Relaxed structures: amorphous Ge8Se72Te20

A learned potential made each cell by melting and quenching, and DFT then relaxed it at 0 K.

A cell of the glass, with its volume free (Ge8Se72Te20), relaxed in r2SCAN+rVV10:
100
Lattice="14.5755 0 0 0 14.5755 0 0 0 14.5755" pbc="T T T"
Te 12.021 9.925 0.022
Se 11.078 1.391 0.061
Te 9.292 14.002 0.107
Se 4.429 2.76 0.724
Se 11.956 7.248 0.694
Se 13.321 4.1 1.225
Se 1.14 4.516 1.191
Se 4.081 5.014 1.352
Se 5.651 8.41 1.746
Se 10.095 2.692 1.86
Se 10.029 7.44 1.893
Se 0.998 13.383 1.933
Se 1.429 1.174 1.998
Te 7.794 1.618 2.063
Se 2.508 10.568 2.243
Se 5.279 13.527 2.172
Te 3.187 8.067 2.474
Se 7.057 5.331 2.927
Se 8.937 11.669 2.945
Se 12.447 9.962 3.312
Se 10.504 13.381 3.389
Ge 13.541 3.636 3.564
Se 6.819 7.655 3.621
Ge 6.805 12.552 3.616
Se 10.715 8.602 3.962
Se 9.005 4.937 4.106
Se 12.496 1.594 4.16
Ge 2.095 1.651 4.233
Te 14.527 8.464 4.262
Se 1.195 10.723 4.251
Se 1.193 3.868 4.404
Se 12.51 5.632 4.425
Se 4.404 2.124 4.671
Se 6.052 10.54 4.797
Se 11.708 12.515 5.24
Se 7.399 14.189 5.249
Se 3.616 13.009 5.387
Se 1.001 0.076 5.663
Te 2.537 8.123 5.823
Ge 5.148 0.184 5.869
Se 8.062 3.865 6.076
Se 13.652 1.391 6.197
Se 9.476 2.055 6.181
Se 3.132 5.775 6.305
Te 8.098 10.774 6.328
Se 13.088 5.455 6.715
Te 8.951 8.049 6.744
Se 11.459 13.8 7.216
Se 12.222 9.519 7.51
Te 14.533 10.754 7.512
Te 5.52 6.473 7.551
Se 11.139 4.946 7.917
Te 2.868 12.525 7.883
Se 10.98 2.634 8.028
Se 5.24 0.523 8.208
Se 1.383 8.771 8.167
Te 4.523 10.35 8.423
Se 5.319 4.144 8.526
Se 6.769 11.497 8.506
Se 9.89 12.595 8.555
Te 7.688 1.262 8.768
Se 0.911 4.177 8.822
Se 7.969 7.096 8.794
Se 0.449 0.455 9.1
Te 11.285 10.673 9.539
Se 2.024 5.768 10.171
Ge 0.99 2.389 10.398
Ge 3.962 4.396 10.455
Se 1.657 11.694 10.649
Se 8.395 4.502 10.813
Se 13.775 13.887 10.766
Se 10.859 7.597 10.963
Se 6.009 8.305 11.017
Se 3.252 2.217 11.097
Se 6.877 1.106 11.194
Se 12.358 1.118 11.273
Se 3.745 8.737 11.514
Te 7.698 10.15 11.47
Se 7.098 13.297 11.465
Te 13.181 6.655 11.596
Te 3.464 12.975 11.709
Se 14.367 8.876 11.754
Se 14.021 2.535 12.226
Ge 9.594 6.007 12.198
Se 5.232 5.181 12.306
Te 9.413 2.621 12.443
Se 10.114 12.804 12.501
Se 12.256 11.933 12.85
Se 11.07 4.488 13.237
Se 2.216 0.085 13.261
Se 1.277 4.946 13.374
Se 4.478 11.438 13.526
Ge 3.473 5.85 13.739
Se 8.051 6.931 13.83
Se 3.352 8.249 13.808
Te 8.463 9.419 14.073
Se 14.507 9.432 14.058
Te 6.239 13.25 14.109
Se 0.419 13.539 14.235
Se 6.657 2.672 14.536

A cell of the glass, with its volume free (Ge8Se72Te20), relaxed in r2SCAN+rVV10:
100
Lattice="14.7302 0 0 0 14.7302 0 0 0 14.7302" pbc="T T T"
Se 2.804 6.117 0.147
Se 8.751 9.862 0.267
Se 3.242 1.98 0.488
Te 12.099 3.949 0.467
Se 10.832 6.254 0.644
Se 5.306 11.249 0.602
Se 12.49 13.223 0.864
Se 4.357 14.722 0.886
Se 6.59 9.317 1.007
Te 5.055 5.442 1.315
Se 10.495 2.265 1.509
Se 14.403 7.312 1.533
Ge 1.219 13.469 1.933
Ge 1.999 7.257 2.054
Se 14.66 0.714 2.165
Se 10.086 10.192 2.167
Ge 10.8 12.479 2.351
Se 9.056 14.111 2.399
Te 0.872 3.866 2.672
Se 3.406 13.805 2.845
Se 13.05 4.208 2.928
Se 10.57 6.739 2.928
Se 3.054 9.237 2.921
Se 7.176 2.623 3.049
Se 13.616 8.981 3.022
Te 8.164 6.224 3.525
Se 0.427 11.826 3.465
Se 2.298 5.804 3.947
Te 5.025 2.274 4.467
Se 8.464 3.898 4.542
Se 11.773 12.269 4.505
Se 6.221 13.534 4.506
Ge 8.569 13.773 4.711
Se 1.134 2.33 4.757
Te 4.099 7.936 4.857
Se 14.657 8.699 5.106
Se 0.145 13.497 5.093
Te 11.187 1.821 5.288
Se 9.655 11.779 5.469
Se 4.99 4.515 5.616
Se 10.902 8.616 5.68
Se 12.661 5.24 5.926
Se 8.97 0.923 6.14
Se 6.799 10.246 6.107
Se 2.284 14.006 6.074
Ge 12.935 7.599 6.351
Se 12.827 0.448 6.608
Se 1.454 3.791 6.552
Te 5.633 14.005 6.952
Te 2.525 8.153 7.232
Se 6.523 4.119 7.418
Te 7.539 8.155 7.395
Te 4.904 11.381 7.447
Se 14.022 4.12 7.463
Se 9.959 8.541 7.928
Se 13.639 7.923 8.577
Se 11.192 12.73 8.609
Te 1.619 14.28 8.575
Se 12.836 1.384 8.773
Se 8.88 13.335 8.757
Se 4.094 1.998 8.966
Se 4.211 7.415 9.027
Se 5.202 4.138 9.334
Se 0.812 10.581 9.59
Se 7.94 11.432 9.741
Te 12.417 5.954 9.757
Se 2.521 12.202 9.767
Se 12.364 14.054 10.043
Se 5.146 9.154 10.316
Te 6.488 0.124 10.734
Se 7.739 6.202 10.746
Se 1.442 4.747 10.85
Se 1.557 7.04 10.948
Se 9.149 8.103 10.933
Se 10.753 3.186 10.995
Ge 3.21 1.844 11.195
Se 1.019 1.086 11.356
Se 14.081 11.098 11.372
Se 12.998 2.778 11.606
Te 11.439 7.409 11.838
Se 8.769 11.499 11.901
Se 3.404 4.042 12.127
Se 4.358 0.022 12.159
Te 5.896 6.894 12.351
Te 3.369 9.577 12.405
Se 10.197 0.077 12.872
Se 0.122 7.338 12.894
Se 9.808 4.003 12.984
Se 5.029 11.423 13.023
Te 7.667 13.782 13.029
Se 12.668 1.12 13.28
Ge 14.628 9.707 13.264
Te 11.598 11.849 13.641
Se 6.268 4.784 13.94
Ge 9.322 1.905 14.146
Te 0.846 1.191 14.31
Se 1.295 13.136 14.281
Se 7.105 1.484 14.512
Se 12.604 9.644 14.516
Se 1.704 10.469 14.642

A cell of the glass, with its volume free (Ge8Se72Te20), relaxed in r2SCAN+rVV10:
100
Lattice="14.596 0 0 0 14.596 0 0 0 14.596" pbc="T T T"
Te 6.741 9.595 0.032
Ge 0.658 3.562 0.256
Se 1.27 0.192 0.518
Se 1.004 5.875 0.454
Se 12.162 1.046 0.572
Se 8.073 6.432 0.699
Ge 9.836 11.537 0.746
Se 8.956 13.725 0.959
Te 4.833 11.721 1.12
Se 7.282 2.341 1.164
Te 9.856 3.37 1.525
Se 12.086 11.254 1.501
Se 11.888 5.1 1.599
Te 3.391 5.598 1.687
Te 11.065 7.439 1.828
Te 1.444 10.026 1.981
Se 8.318 10.184 1.978
Se 14.548 2.651 2.382
Se 4.949 0.797 2.559
Te 6.419 5.144 2.566
Se 3.476 13.59 2.628
Se 14.484 8.462 2.963
Se 3.758 9.152 3.099
Se 6.963 7.516 3.427
Se 13.992 4.545 3.623
Se 3.035 7.073 3.803
Se 14.465 14.337 3.863
Te 12.093 0.537 4.256
Te 9.379 3.568 4.427
Se 6.035 12.174 4.364
Ge 6.249 14.561 4.431
Te 4.599 3.861 4.534
Se 14.221 12.064 4.483
Se 11.079 9.894 4.606
Se 8.497 0.642 4.691
Se 10.367 5.946 4.993
Se 10.147 12.022 5.002
Se 1.153 4.797 5.306
Se 6.535 7.422 5.776
Te 0.458 8.84 5.95
Te 1.605 11.557 5.996
Te 7.83 11.494 6.056
Se 4.956 0.451 6.38
Se 14.285 6.191 6.408
Ge 8.699 6.731 6.531
Se 13.727 2.73 6.564
Se 5.526 2.766 6.615
Se 11.612 8.999 6.727
Se 12.06 0.966 6.763
Se 3.904 9.483 6.849
Se 9.665 3.253 7.382
Te 8.05 1.208 7.546
Se 9.531 8.616 7.774
Se 5.283 11.045 8.051
Se 12.992 11.852 8.116
Se 8.39 5.051 8.265
Se 14.391 13.743 8.267
Se 2.691 5.913 8.383
Se 0.293 2.746 8.573
Se 6.444 7.306 8.597
Se 0.586 9.052 8.581
Te 10.644 12.747 8.624
Ge 2.828 8.303 8.72
Se 4.534 4.855 9.423
Te 13.702 4.914 9.505
Se 3.83 0.653 9.649
Ge 5.918 9.312 9.596
Se 7.198 2.184 9.945
Se 7.047 12.926 9.88
Se 11.171 2.257 10.108
Se 12.424 7.774 10.144
Se 2.914 13.087 10.093
Se 0.712 13.662 10.476
Ge 5.982 0.286 10.621
Se 3.798 9.067 10.75
Se 7.757 9.669 10.996
Se 10.878 13.223 11.107
Se 12.261 0.559 11.281
Se 3.697 3.752 11.271
Se 10.465 7.24 11.327
Se 9.809 3.5 11.583
Se 0.189 4.871 11.74
Te 14.349 8.323 11.881
Se 13.83 10.783 12.342
Se 5.681 6.764 12.353
Te 6.966 11.674 12.383
Se 11.074 5.287 12.501
Se 5.703 0.111 13.005
Se 3.807 5.551 12.964
Se 13.535 3.341 13.205
Se 7.582 5.592 13.17
Se 10.091 10.595 13.18
Te 6.077 2.607 13.556
Se 3.228 11.382 13.728
Se 10.332 0.178 13.956
Ge 12.257 10.097 14.002
Te 2.433 8.98 14.091
Se 2.43 2.111 14.164
Se 13.869 14.167 14.152
Se 12.656 7.768 14.311

A cell of the glass, with its volume free (Ge8Se72Te20), relaxed in r2SCAN+rVV10:
100
Lattice="14.834 0 0 0 14.834 0 0 0 14.834" pbc="T T T"
Te 8.144 14.176 0.009
Se 12.698 1.618 0.104
Se 6.977 8.316 0.534
Se 3.863 0.13 0.792
Se 14.448 2.867 0.955
Se 4.055 5.646 1.047
Se 3.149 8.65 1.097
Se 10.55 10.007 1.117
Ge 1.962 10.734 1.172
Se 0.272 6.203 1.35
Se 11.338 12.177 1.253
Se 14.476 10.334 1.385
Te 8.579 1.778 1.466
Ge 4.599 12.781 1.512
Se 9.693 6.204 1.896
Se 7.381 6.411 1.91
Se 1.012 14.638 2.283
Se 2.12 5.239 2.396
Ge 14.794 8.299 2.557
Se 6.618 13.113 2.749
Se 10.739 0.937 2.793
Te 4.398 1.413 2.954
Se 3.043 11.771 3.012
Se 5.723 9.209 3.575
Se 7.922 9.905 3.576
Te 13.781 14.563 3.749
Se 12.864 7.766 3.846
Se 2.082 1.025 4.033
Se 1.523 8.686 4.299
Se 9.416 12.693 4.612
Se 4.746 4.849 4.696
Se 9.376 8.421 4.702
Se 10.094 0.131 4.89
Se 13.161 10.928 4.981
Te 5.408 13.596 4.98
Se 0.597 5.116 5.373
Ge 14.693 7.329 5.363
Se 14.3 12.894 5.602
Se 4.849 9.847 5.741
Se 12.911 2.374 5.869
Ge 11.01 11.468 5.934
Te 4.411 2.705 6.03
Te 7.301 2.261 6.151
Se 4.051 6.459 6.256
Se 6.202 11.598 6.378
Se 10.936 5.474 6.674
Se 9.816 9.538 6.71
Se 10.882 3.035 6.785
Se 5.973 7.234 7.371
Se 14.073 7.867 7.549
Se 14.561 2.279 7.583
Se 2.486 13.854 7.735
Te 7.704 14.583 7.695
Te 14.08 5.152 7.787
Se 7.958 3.809 7.884
Se 11.216 12.819 7.862
Se 3.16 10.002 8.54
Se 4.148 0.392 8.721
Se 12.997 11.507 8.796
Se 2.68 3.809 8.952
Te 10.496 6.184 9.046
Se 1.464 5.755 9.061
Se 1.987 11.973 9.062
Se 6.08 5.913 9.297
Te 12.943 0.661 9.409
Te 8.608 1.003 9.884
Se 12.61 5.378 10.198
Se 8.775 10.665 10.205
Te 4.889 9.547 10.445
Se 5.299 12.343 10.427
Te 6.367 2.5 10.509
Se 4.249 6.861 10.469
Ge 3.391 0.947 10.95
Se 13.983 8.076 11.013
Ge 12.182 11.993 10.972
Se 0.326 10.135 11.092
Se 11.265 14.142 11.094
Se 13.612 2.294 11.221
Se 2.892 3.267 11.276
Te 7.499 12.515 11.565
Se 1.667 14.324 11.616
Se 10.52 10.38 11.709
Se 5.355 0.853 12.283
Se 13.989 11.636 12.49
Ge 0.223 1.089 12.647
Se 2.047 6.55 12.701
Se 14.666 7.133 13.079
Te 10.557 7.28 13.19
Te 5.887 7.413 13.209
Te 3.357 8.756 13.37
Se 0.949 3.105 13.8
Se 7.418 11.326 13.812
Se 4.698 11.787 14.119
Se 2.17 12.06 14.1
Se 13.919 14.531 14.238
Te 7.228 3.676 14.266
Se 10.531 13.538 14.297
Se 12.081 8.75 14.549
Se 10.499 5.224 14.729
Te 4.65 3.351 14.786

A cell of the glass, with its volume free (Ge8Se72Te20), relaxed in r2SCAN+rVV10:
100
Lattice="14.7875 0 0 0 14.7875 0 0 0 14.7875" pbc="T T T"
Se 6.534 1.658 0.089
Se 4.536 5.109 0.136
Ge 6.873 5.741 0.235
Se 10.435 3.667 0.602
Ge 1.977 9.703 0.571
Te 14.154 12.71 0.576
Te 4.438 0.76 1.422
Te 13.097 6.436 1.448
Se 13.055 9.107 1.446
Te 6.313 9.314 1.388
Se 2.703 11.814 1.442
Se 13.636 0.273 1.682
Se 1.041 0.997 1.828
Se 12.673 3.475 1.953
Se 1.52 4.717 2.147
Se 9.88 6.513 2.096
Ge 3.9 4.543 2.336
Se 7.453 6.514 2.431
Se 2.355 8.361 2.49
Se 5.322 13.659 3.034
Se 4.687 2.489 3.333
Ge 3.373 10.399 3.25
Se 8.325 3.122 3.58
Se 5.681 10.277 3.717
Se 8.999 10.791 3.665
Ge 9.951 4.847 3.833
Se 12.589 11.968 3.792
Se 4.557 6.15 3.975
Se 0.918 3.531 4.073
Se 12.087 3.869 4.21
Te 11.316 9.825 4.223
Se 8.621 14.416 4.521
Se 13.568 6.692 4.728
Se 14.466 8.908 4.911
Se 6.313 14.731 4.855
Se 2.51 11.374 5.225
Se 8.902 12.318 5.481
Ge 7.522 4.043 5.634
Se 5.196 4.668 5.697
Te 0.737 5.364 5.833
Se 9.155 5.805 5.866
Se 13.734 12.282 5.89
Te 3.015 9.289 6.57
Se 11.064 1.823 6.978
Se 0.512 8.889 7.122
Se 3.317 1.142 7.197
Se 6.209 11.794 7.361
Se 7.333 2.651 7.483
Te 12.097 11.664 7.688
Se 11.974 9.039 7.809
Se 7.416 9.805 7.775
Se 14.458 0.548 7.962
Te 2.615 3.393 8.098
Se 13.499 4.471 8.134
Se 11.238 0.012 8.418
Te 1.356 13.445 8.446
Se 9.173 13.698 8.52
Se 5.161 0.451 8.577
Te 9.921 3.629 8.62
Te 4.153 11.533 8.864
Se 9.252 7.58 9.269
Se 0.941 6.335 9.418
Te 0.239 2.546 9.569
Se 13.056 8.397 9.748
Te 6.064 4.698 9.776
Se 0.153 11.658 9.834
Ge 8.485 9.796 9.93
Se 7.977 0.446 10.039
Se 12.03 4.429 10.002
Se 4.32 7.978 10.064
Se 1.985 8.36 10.097
Se 4.658 13.7 10.268
Se 9.595 1.935 10.637
Se 10.519 11.015 10.553
Te 8.434 5.72 10.816
Se 2.474 1.741 11.095
Se 4.468 5.971 11.312
Se 6.814 10.486 11.474
Se 11.699 9.297 11.557
Te 12.901 14.55 11.609
Te 0.882 5.107 11.683
Se 0.918 11.958 12.068
Se 3.122 11.255 12.505
Se 14.321 7.009 12.799
Se 12.86 1.918 12.963
Se 6.7 0.151 13.114
Te 1.888 0.347 13.086
Se 9.089 8.074 13.241
Se 3.141 9.066 13.384
Se 8.684 13.628 13.389
Ge 7.806 11.397 13.477
Te 12.127 12.735 13.517
Se 6.767 7.702 13.605
Se 12.371 6.121 13.754
Se 8.182 4.156 13.913
Te 10.667 1.427 14.23
Se 9.553 10.045 14.435
Se 14.49 9.786 14.5
Se 1.636 2.337 14.74
Se 5.835 11.485 14.774

A cell of the glass, with its volume free (Ge8Se72Te20), relaxed in r2SCAN+rVV10:
100
Lattice="14.6206 0 0 0 14.6206 0 0 0 14.6206" pbc="T T T"
Se 5.09 5.027 0.138
Se 12.131 3.833 0.298
Te 1.159 11.887 0.297
Se 7.449 13.991 0.393
Se 11.236 6.044 0.57
Se 2.933 8.32 0.72
Ge 6.504 6.836 0.765
Se 14.232 8.3 0.768
Se 13.563 10.607 0.809
Te 5.762 12.02 0.794
Se 2.515 2.507 1.198
Te 13.917 0.364 1.301
Se 3.803 0.486 1.264
Se 5.148 8.753 1.43
Se 0.941 5.278 1.736
Te 10.924 0.243 1.754
Se 7.045 2.683 1.983
Te 8.879 4.375 2.463
Se 8.52 13.857 2.492
Se 2.283 11.166 2.612
Se 11.813 6.646 2.701
Se 7.353 6.333 2.945
Te 13.58 4.382 3.293
Se 2.53 6.057 3.3
Se 4.157 4.388 3.463
Te 6.118 11.741 3.473
Se 8.56 10.871 3.724
Te 3.787 14.485 3.732
Se 0.289 2.051 3.92
Se 1.625 13.048 3.858
Te 7.09 1.136 4.058
Se 12.76 12.221 4.209
Se 11.602 14.334 4.171
Te 0.541 8.855 4.361
Se 11.466 2.977 4.809
Se 4.805 7.888 4.837
Se 8.407 8.832 4.804
Te 2.982 9.549 5.508
Te 3.474 3.091 5.643
Se 11.567 10.733 5.554
Ge 13.423 2.136 5.821
Se 14.153 7.244 6.037
Se 5.853 2.548 6.226
Se 10.895 5.366 6.288
Se 7.417 13.508 6.343
Se 13.002 0.029 6.839
Ge 4.972 6.64 6.861
Se 7.776 9.599 6.985
Te 8.918 0.774 7.052
Se 7.122 5.64 7.06
Se 3.161 5.113 7.212
Se 0.034 3.46 7.429
Se 5.319 13.913 7.527
Se 1.051 12.64 7.62
Se 10.663 7.224 7.717
Se 10.787 3.45 7.848
Se 12.007 11.256 7.806
Te 4.661 11.552 7.917
Se 2.139 0.032 8.019
Ge 8.325 7.518 7.967
Te 0.13 8.916 7.969
Se 4.303 8.096 8.633
Se 9.895 11.986 8.584
Ge 0.468 1.603 8.879
Se 13.023 0.491 9.205
Se 9.831 14.233 9.207
Se 9.957 4.29 9.797
Se 0.665 11.711 9.79
Se 6.304 10.871 9.899
Te 13.664 7.688 10.155
Ge 5.654 7.134 10.332
Se 7.949 7.669 10.308
Se 7.017 1.733 10.522
Se 1.313 5.006 10.56
Se 11.407 8.751 10.563
Se 5.192 4.861 10.835
Se 7.053 12.876 10.76
Se 1.465 2.541 10.859
Se 2.635 12.206 10.95
Te 4.411 1.053 11.246
Se 11.896 4.609 11.185
Se 12.228 10.701 11.699
Te 1.909 14.344 12.244
Se 12.875 0.99 12.28
Se 4.795 8.128 12.324
Se 10.267 11.659 12.407
Se 5.498 13.569 12.404
Se 10.38 1.215 12.681
Ge 4.141 5.852 12.727
Se 1.759 5.48 12.783
Te 7.495 2.117 12.954
Ge 10.738 3.547 12.962
Se 8.526 4.452 13.016
Te 2.603 10.013 13.365
Se 13.042 7.316 13.729
Se 13.149 13.772 13.684
Se 8.228 7.426 13.873
Se 0.72 1.999 14.427
Se 7.807 9.803 14.424
Se 9.878 10.815 14.616
